Relaxed surfaces of Y12Ni6Pb (Im-3)

Miller indices refer to the conventional cell with roughly a = 9.5 Å. A slab's termination, or an adsorbate's site, needn't be the most stable one. Unless it was free, the lattice is the bulk crystal's, which may come from another functional.

A (110) slab (24 Ni, 4 Pb and 48 Y atoms), relaxed in PBEsol:
76
Lattice="8.3295 0 0 -2.7765 15.7062 0 0 0 28.902" pbc="T T F"
Pb 0.104 0.08 7.891
Y 5.499 9.806 8.513
Y 2.655 1.852 8.61
Ni -0.538 11.073 8.639
Ni 4.686 3.608 8.683
Y 7.55 3.111 8.928
Y -0.113 13.945 8.947
Y 5.522 6.189 9.037
Y 2.14 10.997 9.06
Y 0.113 8.18 9.645
Y 5.698 0.258 9.689
Y 2.195 5.199 9.67
Y 4.922 13.16 9.701
Ni -0.769 5.346 10.342
Ni 1.962 13.183 10.369
Ni 6.207 8.749 10.824
Ni 4.718 10.784 10.824
Y 0.672 0.488 11.032
Ni 3.538 0.951 11
Ni 2.149 3.003 11.016
Y 3.425 8.301 10.99
Y -0.693 11.301 11.113
Y 4.934 3.473 11.167
Ni 0.826 6.465 11.638
Ni 3.474 14.256 11.772
Y -0.013 3.669 12.364
Y 6.241 6.61 12.401
Y 2.709 11.496 12.413
Y 0.61 14.432 12.387
Y 6.206 0.779 13.165
Y 2.803 5.597 13.163
Y 0.661 8.611 13.175
Y 5.559 13.453 13.185
Y 5.564 9.838 13.514
Ni 0.712 0.465 13.632
Y 2.833 1.989 13.598
Ni 3.454 8.336 13.601
Pb -0.04 11.754 14.436
Pb 5.593 3.952 14.466
Ni 2.099 7.371 15.301
Y 2.72 13.717 15.304
Ni 4.841 15.242 15.27
Y -0.011 5.868 15.388
Y -0.006 2.253 15.717
Y 4.892 7.095 15.727
Y 2.75 10.109 15.739
Y -0.653 14.927 15.737
Y 4.943 1.274 16.515
Y 2.844 4.21 16.489
Y -0.688 9.096 16.501
Y 5.566 12.037 16.538
Ni 2.079 1.45 17.13
Ni 4.727 9.241 17.264
Y 0.619 12.233 17.735
Y 6.246 4.406 17.788
Y 2.128 7.405 17.912
Ni 3.404 12.703 17.886
Ni 2.015 14.756 17.902
Y 4.881 15.218 17.87
Ni 0.835 4.922 18.078
Ni -0.655 6.957 18.078
Ni 3.591 2.523 18.533
Ni 6.322 10.36 18.56
Y 0.631 2.546 19.201
Y 3.358 10.507 19.232
Y -0.145 15.448 19.213
Y 5.44 7.526 19.257
Y 3.413 4.709 19.842
Y 0.031 9.517 19.865
Y 5.666 1.761 19.955
Y -1.997 12.596 19.974
Ni 0.867 12.099 20.219
Ni 6.091 4.633 20.263
Y 2.898 13.854 20.292
Y 0.054 5.9 20.389
Pb 5.449 15.626 21.011

A (110) slab (12 Ni, 2 Pb and 24 Y atoms), relaxed in PBEsol with the first 14 atoms held:
38
Lattice="8.3295 0 0 -2.7765 7.8531 0 0 0 28.1094" pbc="T T F"
Ni -0.682 6.372 11.885
Y 0.04 3.646 12.379
Y 2.129 6.6 12.379
Y 2.129 0.795 13.172
Y 5.513 5.58 13.172
Ni 7.648 0.482 13.616
Y 5.513 1.992 13.658
Pb 2.776 3.927 14.451
Y 0.04 5.861 15.244
Ni -2.095 7.371 15.286
Y 0.04 2.273 15.73
Y 3.424 7.058 15.73
Y 3.424 1.253 16.523
Y 5.513 4.208 16.523
Pb 8.237 0.066 7.901
Y 5.679 1.874 8.603
Ni 3.49 3.422 8.684
Y 0.735 3.078 8.96
Y 2.896 6.134 8.96
Y 2.645 0.261 9.7
Y 6.188 5.272 9.7
Ni 0.774 5.342 10.341
Y 7.654 0.478 11.035
Ni 4.813 0.974 11.001
Ni 6.239 2.991 11.001
Y 3.427 3.467 11.166
Ni 6.378 1.38 17.214
Y 2.113 4.396 17.754
Y -2.136 7.4 17.895
Ni -0.735 4.908 17.97
Ni 0.681 6.91 17.97
Ni 4.8 2.495 18.53
Y -0.59 2.644 19.206
Y 2.864 7.528 19.206
Y 2.76 1.727 19.881
Y 4.845 4.675 19.881
Ni 2.06 4.433 20.246
Y -0.083 5.949 20.352

A (100) slab (18 Ni, 3 Pb and 36 Y atoms), relaxed in PBEsol:
57
Lattice="9.6181 0 0 0 9.6181 0 0 0 28.6758" pbc="T T F"
Y 0 1.652 7.8
Y 0 7.966 7.8
Y 1.84 4.809 7.887
Y 7.778 4.809 7.887
Ni 4.809 0 8.357
Ni 0 3.573 9.39
Pb 4.809 4.809 9.45
Ni 0 6.046 9.39
Y 3.062 1.839 9.475
Y 6.556 1.839 9.475
Y 3.062 7.779 9.475
Y 6.556 7.779 9.475
Ni 1.189 0 9.701
Ni 8.429 0 9.701
Ni 4.809 0 10.676
Y 1.858 4.809 11.296
Y 7.76 4.809 11.296
Y 0 1.815 11.441
Y 0 7.803 11.441
Y 4.809 2.995 12.448
Y 4.809 6.623 12.448
Y 2.944 0 12.513
Y 6.674 0 12.513
Ni 0 4.809 13.145
Pb 0 0 14.338
Ni 4.809 1.185 14.338
Y 1.808 2.952 14.338
Y 7.81 2.952 14.338
Ni 3.643 4.809 14.338
Ni 5.975 4.809 14.338
Y 1.808 6.666 14.338
Y 7.81 6.666 14.338
Ni 4.809 8.433 14.338
Ni 0 4.809 15.53
Y 2.944 0 16.163
Y 6.674 0 16.163
Y 4.809 2.995 16.227
Y 4.809 6.623 16.227
Y 0 1.815 17.234
Y 0 7.803 17.234
Y 1.858 4.809 17.38
Y 7.76 4.809 17.38
Ni 4.809 0 18
Ni 1.189 0 18.975
Ni 8.429 0 18.975
Y 3.062 1.839 19.201
Y 6.556 1.839 19.201
Pb 4.809 4.809 19.226
Y 3.062 7.779 19.201
Y 6.556 7.779 19.201
Ni 0 3.573 19.285
Ni 0 6.046 19.285
Ni 4.809 0 20.318
Y 1.84 4.809 20.789
Y 7.778 4.809 20.789
Y 0 1.652 20.876
Y 0 7.966 20.876

A (111) slab (24 Ni, 4 Pb and 48 Y atoms), relaxed in PBEsol:
76
Lattice="13.602 0 0 6.801 11.7797 0 0 0 24.9929" pbc="T T F"
Y 10.346 0.421 7.932
Y 1.993 2.609 7.932
Y 8.064 8.749 7.932
Ni 7.775 0.938 7.97
Ni 3.726 4.577 7.97
Ni 8.902 6.264 7.97
Y 14.836 6.02 8.206
Y 11.397 7.701 8.206
Y 14.572 9.839 8.206
Pb 0 0 8.34
Y 5.447 2.4 8.388
Y 8.8 3.517 8.388
Y 6.156 5.862 8.388
Y 12.361 3.138 9.032
Y 18.306 9.136 9.032
Y 10.139 11.286 9.032
Ni 10.693 5.216 9.202
Ni 17.34 6.652 9.202
Ni 12.773 11.691 9.202
Ni 14.527 4.274 10.088
Ni 10.04 8.842 10.088
Ni 16.239 10.443 10.088
Y 8.066 0.85 10.604
Y 3.504 4.37 10.604
Y 8.833 6.56 10.604
Y 12.415 6.119 11.02
Y 15.697 7.692 11.02
Y 12.694 9.748 11.02
Y 11.522 0.276 11.113
Y 1.279 1.663 11.113
Y 7.602 9.841 11.113
Pb 6.801 3.927 11.198
Ni 12.81 3.502 11.734
Ni 17.766 9.342 11.734
Ni 10.23 10.715 11.734
Y 4.728 1.23 11.787
Y 10.173 3.479 11.787
Y 5.502 7.07 11.787
Y 14.901 4.709 13.206
Y 10.23 8.3 13.206
Y 15.675 10.55 13.206
Ni 10.173 1.065 13.258
Ni 2.637 2.438 13.258
Ni 7.593 8.277 13.258
Pb 13.602 7.853 13.795
Y 12.801 1.939 13.88
Y 19.124 10.117 13.88
Y 8.881 11.504 13.88
Y 7.709 2.031 13.973
Y 4.706 4.088 13.973
Y 7.988 5.66 13.973
Y 11.57 5.22 14.389
Y 16.899 7.41 14.389
Y 12.337 10.93 14.389
Ni 4.164 1.336 14.905
Ni 10.363 2.938 14.905
Ni 5.876 7.505 14.905
Ni 7.63 0.089 15.791
Ni 3.063 5.128 15.791
Ni 9.71 6.563 15.791
Y 10.264 0.494 15.961
Y 2.097 2.644 15.961
Y 8.042 8.642 15.961
Y 14.247 5.917 16.605
Y 11.603 8.262 16.605
Y 14.956 9.38 16.605
Pb 0 0 16.653
Y 5.831 1.941 16.787
Y 9.006 4.079 16.787
Y 5.567 5.76 16.787
Ni 11.501 5.516 17.023
Ni 16.677 7.202 17.023
Ni 12.628 10.841 17.023
Y 12.339 3.031 17.061
Y 18.41 9.17 17.061
Y 10.057 11.358 17.061

A (211) slab (18 Ni, 3 Pb and 36 Y atoms), relaxed in PBEsol:
57
Lattice="8.3295 0 0 0 13.602 0 0 0 27.6985" pbc="T T F"
Y 5.549 7.907 7.791
Y 0.144 6.035 8.089
Ni 7.777 9.072 8.467
Y 2.145 8.779 8.779
Ni 0.92 3.616 9.038
Y 3.425 5.504 9.159
Y 6.408 3.318 9.432
Ni 6.32 5.98 9.512
Y 2.914 1.945 9.756
Pb 5.578 0.057 10.008
Y 8.294 11.521 10.087
Ni 4.67 7.784 10.188
Y 4.913 10.44 10.323
Y 7.654 8.112 10.761
Ni 1.964 10.041 10.975
Ni 3.433 4.198 11.343
Y 0.661 4.739 11.257
Y 8.246 1.266 11.572
Y 2.836 12.826 11.872
Y 2.728 7.576 11.96
Y 5.585 5.541 12.1
Ni 2.122 2.43 12.313
Y 4.93 2.108 12.608
Ni 3.516 10.313 12.696
Y 6.212 12.318 13.013
Y 0.638 10.166 13.358
Ni 0.687 12.781 13.363
Y 5.536 8.941 13.608
Pb 0 6.801 13.849
Y 2.794 4.661 14.09
Ni 7.643 0.821 14.336
Y 7.692 3.436 14.34
Y 2.118 1.284 14.685
Ni 4.813 3.289 15.003
Y 3.399 11.494 15.091
Ni 6.207 11.172 15.385
Y 2.745 8.061 15.598
Y 5.602 6.026 15.738
Y 5.493 0.776 15.826
Y 0.084 12.336 16.126
Y 7.669 8.863 16.442
Ni 4.896 9.404 16.355
Ni 6.366 3.561 16.724
Y 0.676 5.49 16.938
Y 3.417 3.162 17.376
Ni 3.66 5.818 17.511
Y 0.035 2.081 17.612
Pb 2.752 13.545 17.691
Y 5.416 11.657 17.943
Ni 2.01 7.622 18.186
Y 1.922 10.284 18.267
Y 4.905 8.098 18.539
Ni 7.41 9.986 18.661
Y 6.184 4.823 18.92
Ni 0.553 4.53 19.232
Y 8.186 7.567 19.609
Y 2.78 5.695 19.908

A (321) slab (24 Ni, 4 Pb and 48 Y atoms), relaxed in PBEsol with the first 38 atoms held:
76
Lattice="8.3295 0 0 -2.7765 20.7774 0 0 0 24.6523" pbc="T T F"
Y 5.593 12.213 10.221
Y 2.736 14.301 10.336
Ni -0.682 20.764 10.387
Y 3.424 17.764 10.595
Ni 6.235 9.464 10.702
Ni -2.095 17.236 10.725
Y 4.906 0.364 10.779
Y 2.129 2.559 10.857
Y 5.513 3.849 10.925
Pb 2.776 5.936 11.041
Y 0.04 8.024 11.157
Y 3.424 9.314 11.225
Y 0.647 11.509 11.303
Ni 7.648 2.408 11.379
Ni 4.871 15.414 11.356
Y -0.647 14.886 11.487
Ni 3.458 11.886 11.695
Y 0.04 18.35 11.746
Y 5.513 20.437 11.861
Y 0.04 4.792 12.791
Y 5.513 6.88 12.907
Ni 2.095 13.344 12.957
Y 6.2 10.343 13.165
Ni 0.682 2.044 13.273
Ni 0.682 9.816 13.296
Y 4.906 13.721 13.349
Y 2.129 15.916 13.427
Y 5.513 17.206 13.496
Pb 2.776 19.293 13.611
Y 2.817 0.604 13.727
Y 6.2 1.893 13.795
Y 3.424 4.088 13.874
Ni -0.682 7.994 13.927
Ni -0.682 15.765 13.95
Y 2.129 7.466 14.058
Ni 6.235 4.466 14.266
Y 2.817 10.929 14.316
Y -0.04 13.017 14.432
Y 2.909 19.552 7.734
Y 2.756 0.83 7.947
Y 3.392 4.393 8.102
Ni 3.662 17.05 8.225
Y 2.246 7.962 8.259
Y -0.85 10.075 8.339
Ni 5.984 4.287 8.359
Ni -0.303 7.498 8.427
Y 2.736 11.436 8.484
Pb -0.019 13.344 8.574
Y 0.823 16.658 8.616
Y 5.655 15.327 8.696
Ni 4.742 2.255 8.827
Y -2.12 18.926 8.785
Y 7.576 1.606 8.926
Ni 4.586 9.605 8.863
Y 0.067 5.008 9.247
Y 5.531 7.042 9.241
Ni 0.814 19.24 9.193
Y 0.022 18.188 15.412
Y 5.486 20.222 15.406
Ni 4.739 5.99 15.46
Y 0.753 2.846 15.726
Ni 3.588 2.198 15.825
Ni 0.967 15.625 15.79
Y -0.657 6.304 15.867
Y 4.73 8.571 16.036
Y -0.102 9.903 15.956
Pb 5.572 11.886 16.079
Y 2.817 13.794 16.169
Ni 5.856 17.731 16.225
Ni 2.345 0.165 16.294
Y -1.926 15.154 16.313
Ni 1.891 8.18 16.428
Y 3.307 17.268 16.394
Y 4.937 0.059 16.55
Y 5.574 3.622 16.705
Y 2.644 5.678 16.918

A (310) slab (24 Ni, 4 Pb and 48 Y atoms), relaxed in PBEsol with the first 31 atoms held:
76
Lattice="9.6181 0 0 -4.809 15.2075 0 0 0 27.0926" pbc="T T F"
Y 4.809 6.393 11.422
Y 1.879 1.325 11.64
Y 7.739 1.325 11.64
Y 0 11.332 11.814
Y -1.809 8.198 11.951
Y 1.809 8.198 11.951
Pb 4.809 3.041 12.212
Y -3 13.093 12.474
Y 3 13.093 12.474
Y 4.809 9.958 12.611
Y 1.879 4.758 12.784
Y 7.739 4.758 12.784
Y 0 14.897 13.002
Ni 0 2.668 13.332
Ni 0 6.484 13.36
Ni 3.628 7.604 13.733
Ni 5.99 7.604 13.733
Ni 0 8.724 14.106
Ni 0 12.539 14.134
Y 0 0.31 14.464
Y -1.879 10.45 14.682
Y 1.879 10.45 14.682
Y 4.809 5.249 14.855
Y 3 2.115 14.992
Y 6.618 2.115 14.992
Pb 4.809 12.166 15.254
Y -1.809 7.01 15.515
Y 1.809 7.01 15.515
Y 0 3.875 15.652
Y -1.879 13.882 15.826
Y 1.879 13.882 15.826
Ni -1.187 5.002 7.865
Ni 1.187 5.002 7.865
Ni 4.809 9.36 8.097
Y 2.845 7.396 8.529
Y 6.773 7.396 8.529
Y 0 12.356 8.55
Y 0 2.508 8.692
Ni 4.809 5.645 8.69
Y -3.121 14.324 8.986
Y 3.121 14.324 8.986
Pb 0 9.147 9.208
Y 2.929 3.997 9.512
Y 6.689 3.997 9.512
Y 4.809 0.684 9.634
Y -2.986 10.786 9.703
Y 2.986 10.786 9.703
Y 0 5.867 10.022
Ni 4.809 8.683 10.263
Ni 4.809 12.495 10.521
Ni -1.238 13.612 10.525
Ni 1.238 13.612 10.525
Ni 4.809 14.824 10.997
Ni 0 3.408 11.073
Y 4.809 8.814 16.062
Ni 0 11.771 16.48
Ni 4.809 0.283 16.648
Ni 4.809 2.659 16.905
Ni 1.234 1.631 16.957
Ni 8.385 1.631 16.957
Ni 4.809 6.489 17.174
Y 0 9.373 17.445
Y 2.979 4.379 17.728
Y 6.639 4.379 17.728
Y -2.986 11.268 17.937
Y 2.986 11.268 17.937
Y 4.809 14.511 17.853
Pb 0 6.103 18.267
Y 3.085 0.916 18.531
Y 6.533 0.916 18.531
Y 0 13.09 18.628
Ni 4.809 9.564 18.73
Y 0 2.889 18.937
Y 2.971 7.675 18.901
Y 6.647 7.675 18.901
Ni 4.809 5.705 19.358

A (411) slab (30 Ni, 5 Pb and 60 Y atoms), relaxed in PBEsol with the first 49 atoms held:
95
Lattice="13.602 0 0 -6.801 14.4271 0 0 0 28.7637" pbc="T T F"
Ni -0.835 10.434 11.837
Y -3.45 10.474 11.851
Y 4.729 1.856 11.985
Y 5.522 5.389 12.046
Ni 10.201 0.394 12.135
Ni -3.4 7.621 12.095
Pb 6.801 11.221 12.115
Y 1.279 2.626 12.184
Y 2.072 6.159 12.244
Ni 0.835 12.008 12.393
Y 3.45 11.968 12.379
Y -1.279 5.038 13.037
Ni -2.566 13.64 12.97
Y 4.729 8.665 13.13
Y 6.008 14.381 13.232
Y 7.594 0.046 13.265
Y 8.873 5.763 13.367
Ni 2.566 0.787 13.527
Y 1.279 9.389 13.46
Ni -0.835 2.419 14.104
Y 10.152 2.459 14.118
Y -2.072 8.268 14.252
Y -1.279 11.801 14.313
Pb 6.801 3.206 14.382
Ni 3.4 6.806 14.402
Ni 3.4 14.033 14.362
Y 8.08 9.038 14.451
Y -4.729 12.571 14.511
Y 3.45 3.953 14.646
Ni 0.835 3.993 14.66
Ni -2.566 5.625 15.237
Y 5.522 11.45 15.304
Y 4.729 0.65 15.397
Y 6.008 6.366 15.499
Y 0.793 6.458 15.532
Y 2.072 12.175 15.634
Y 1.279 1.374 15.727
Ni 9.367 7.199 15.794
Ni 5.966 8.831 16.371
Y 3.351 8.871 16.385
Y 11.53 0.253 16.519
Y -1.279 3.786 16.58
Ni 3.4 6.018 16.629
Pb 0 9.618 16.649
Y 8.08 1.023 16.718
Ni -3.4 13.218 16.669
Y 8.873 4.556 16.778
Y -3.351 10.365 16.913
Ni 7.636 10.405 16.927
Y 8.057 4.176 7.987
Y 5.576 6.37 8.683
Y 6.192 1.401 8.813
Ni 9.119 2.153 9.072
Y 2.089 7.216 9.056
Y 3.27 3.811 9.556
Ni 5.932 3.828 9.65
Ni 3.724 0.969 9.88
Pb 0.026 4.857 9.931
Ni -3.327 8.454 9.939
Y 4.642 9.863 9.885
Y 1.118 10.744 9.966
Y 2.166 14.093 10.013
Y 10.367 5.655 10.134
Ni 7.683 5.499 10.255
Ni 4.286 7.317 10.622
Y 11.549 2.262 10.749
Y -1.279 13.105 10.794
Y -0.822 7.974 10.969
Y 7.683 8.074 10.951
Ni 2.451 8.89 11.118
Y -4.793 13.809 11.19
Y 8.136 2.953 11.26
Y 5.466 3.459 17.504
Y -2.008 7.03 17.574
Ni 4.35 11.949 17.646
Y -0.882 12.765 17.813
Y -5.979 12.865 17.795
Y 2.053 4.15 18.014
Y 8.08 7.735 17.97
Ni 2.515 13.522 18.142
Ni 5.919 0.913 18.509
Y 3.235 0.757 18.63
Pb -0.026 1.555 18.833
Y 4.635 6.746 18.75
Y 5.683 10.095 18.797
Ni -3.474 12.385 18.824
Ni 9.878 5.443 18.884
Y 2.159 10.976 18.879
Ni 7.67 2.584 19.114
Y 10.332 2.602 19.208
Ni 4.483 4.259 19.692
Y 4.712 13.623 19.708
Y 7.41 5.011 19.95
Y 8.026 0.042 20.081
Y 5.545 2.236 20.777

A (301) slab (24 Ni, 4 Pb and 48 Y atoms), relaxed in PBEsol with the first 37 atoms held:
76
Lattice="9.6181 0 0 4.809 15.2075 0 0 0 29.1336" pbc="T T F"
Y 4.809 3.831 11.836
Ni 9.618 1.894 11.926
Ni 9.618 13.286 11.899
Y 9.618 8.726 12.359
Y 6.618 14.946 12.452
Y 12.618 14.946 12.452
Y 2.93 6.655 12.85
Y 6.688 6.655 12.85
Ni 3.628 1.521 13.046
Ni 5.99 1.521 13.046
Y 7.739 11.594 13.242
Y 11.497 11.594 13.242
Y 1.809 3.303 13.64
Y 7.809 3.303 13.64
Y 4.809 9.523 13.733
Ni 9.618 1.147 14.166
Ni 4.809 4.963 14.193
Y 9.618 14.418 14.256
Pb 9.618 6.083 14.567
Ni 4.809 7.203 14.94
Y 4.809 12.956 14.877
Ni 9.618 11.019 14.967
Y 4.809 2.643 15.401
Y 7.809 8.863 15.493
Y 11.427 8.863 15.493
Y 1.879 0.572 15.892
Y 7.739 0.572 15.892
Ni 3.628 10.645 16.088
Ni 5.99 10.645 16.088
Y 2.93 5.511 16.283
Y 6.688 5.511 16.283
Y 7.809 12.428 16.682
Y 11.427 12.428 16.682
Y 9.618 3.44 16.774
Ni 9.618 10.272 17.208
Ni 4.809 14.087 17.235
Y 4.809 8.335 17.298
Y 9.618 6.467 7.945
Ni 4.809 7.852 8.912
Y 9.618 9.702 8.889
Ni 9.618 4.155 8.978
Y 3.031 5.775 9.455
Y 6.587 5.775 9.455
Y 7.73 12.72 10.003
Y 11.506 12.72 10.003
Ni 8.417 7.491 10.126
Ni 10.819 7.491 10.126
Y 1.834 2.436 10.188
Y 7.784 2.436 10.188
Y 3.059 9.309 10.521
Y 6.559 9.309 10.521
Y 4.809 0.452 10.81
Ni 9.618 11.038 11.006
Ni 4.809 7.129 11.096
Y 9.618 5.233 11.259
Pb 4.809 12.124 11.48
Pb 4.809 0.042 17.648
Y 9.618 6.943 17.839
Ni 4.809 4.964 18.02
Ni 9.618 1.126 18.122
Y 4.809 11.655 18.381
Y 3.062 2.855 18.604
Y 6.556 2.855 18.604
Ni 8.422 4.687 19.021
Ni 10.814 4.687 19.021
Y 7.714 9.739 19.006
Y 11.522 9.739 19.006
Y 6.692 14.659 19.126
Y 12.544 14.659 19.126
Y 3.075 6.437 19.708
Y 6.543 6.437 19.708
Ni 9.618 8.034 20.08
Y 9.618 2.489 20.23
Ni 4.809 4.284 20.221
Pb 4.809 9.113 20.397
Y 9.618 5.759 21.177
